Relaxed crystal structures

GeS2 (P-3m1), relaxed in vdW-DF-cx:
{"group": "P-3m1", "cell": {"a": 3.412, "c": 5.803}, "sites": [["Ge", "1a", 0, 0, 0], ["S", "2d", "1/3", "2/3", 0.2407]]}

GeS2 (P63mc), relaxed in vdW-DF-cx:
{"group": "P6_3mc", "cell": {"a": 3.411, "c": 11.616}, "sites": [["Ge", "2b", "1/3", "2/3", 0], ["S", "2a", 0, 0, 0.3796], ["S", "2b", "1/3", "2/3", 0.6202]]}

GeS2 (P-3c1), relaxed in vdW-DF-cx:
{"group": "P-3c1", "cell": {"a": 9.011, "c": 12.359}, "sites": [["Ge", "2b", 0, 0, 0], ["Ge", "12g", 0.1428, 0.429, 0.0002], ["S", "4d", "1/3", "2/3", 0.1139], ["S", "12g", 0.1893, 0.2393, 0.1127], ["S", "12g", 0.4766, 0.0958, 0.1133]]}

GeAs (P-6m2), relaxed in vdW-DF-cx:
{"group": "P-6m2", "cell": {"a": 3.782, "c": 15.203}, "sites": [["Ge", "2g", 0, 0, 0.0811], ["As", "2h", "1/3", "2/3", 0.1557], ["Ge", "2h", "1/3", "2/3", 0.4189], ["As", "2i", "2/3", "1/3", 0.3439]]}

GeS2 (P-3c1), relaxed in vdW-DF-cx:
{"group": "P-3c1", "cell": {"a": 12.277, "c": 12.34}, "sites": [["Ge", "2b", 0, 0, 0], ["Ge", "12g", 0.0771, 0.3077, 0.0007], ["Ge", "12g", 0.1543, 0.6156, 0.0001], ["S", "4d", "1/3", "2/3", 0.8862], ["S", "12g", 0.1274, 0.1799, 0.1134], ["S", "12g", 0.206, 0.4876, 0.114], ["S", "12g", 0.3587, 0.1023, 0.1135], ["S", "12g", 0.4364, 0.4095, 0.1124]]}

As2S3 (R-3m), relaxed in vdW-DF-cx:
{"group": "R-3m", "cell": {"a": 3.604, "c": 26.668}, "sites": [["As", "6c", 0, 0, 0.3962], ["S", "3a", 0, 0, 0], ["S", "6c", 0, 0, 0.2192]]}

GeS2 (I-42d), relaxed in vdW-DF-cx:
{"group": "I-42d", "cell": {"a": 5.497, "c": 9.16}, "sites": [["Ge", "4a", 0, 0, 0], ["S", "8d", 0.245, 0.25, 0.125]]}
